Relaxed surfaces of Y3C2 (P-3m1)

Miller indices refer to the conventional cell with roughly a = 3.6 Å, c = 9.3 Å. A slab's termination, or an adsorbate's site, needn't be the most stable one. Unless it was free, the lattice is the bulk crystal's, which may come from another functional.

A (0001) slab (2 C and 3 Y atoms), relaxed in RPBE:
5
Lattice="3.6253 0 0 -1.8126 3.1396 0 0 0 20.8075" pbc="T T F"
Y 1.813 1.047 7.657
C 0 2.093 8.776
Y 0 0 10.404
C 1.813 1.047 12.031
Y 0 2.093 13.15

A (0001) slab with N added as an adsorbate (6 C, 1 N and 9 Y atoms), relaxed in RPBE with the first 9 atoms held:
16
Lattice="0 6.2791 0 -5.4379 3.1396 0 0 0 20.8075" pbc="T T F"
Y -1.813 1.047 6.407
Y -3.625 4.186 6.407
Y 0 4.186 6.407
C -3.625 2.093 7.526
C 0 2.093 7.526
C -1.813 5.233 7.526
Y 0 0 9.154
Y -1.813 3.14 9.154
Y -3.625 6.279 9.154
C -1.813 1.047 10.71
C -3.625 4.186 10.727
C 0 4.186 10.727
Y -3.684 2.127 11.908
Y -1.813 5.165 11.908
Y -5.379 5.267 11.908
N -1.813 1.047 12.247

A (0001) slab with Y beyond the crystal's formula (2 C and 4 Y atoms), relaxed in r2SCAN+rVV10:
6
Lattice="3.624 0 0 -1.812 3.1385 0 0 0 24.5331" pbc="T T F"
Y 0 0 7.967
C 1.812 1.046 9.175
Y 0 2.092 10.626
Y 1.812 1.046 13.907
C 0 2.092 15.358
Y 0 0 16.566

A (0001) slab (4 C and 6 Y atoms), relaxed in r2SCAN+rVV10:
10
Lattice="3.624 0 0 -1.812 3.1385 0 0 0 29.9934" pbc="T T F"
Y 1.812 1.046 7.695
C 0 2.092 8.777
Y 0 0 10.434
C 1.812 1.046 11.964
Y 0 2.092 13.154
Y 1.812 1.046 16.839
C 0 2.092 18.029
Y 0 0 19.56
C 1.812 1.046 21.217
Y 0 2.092 22.298
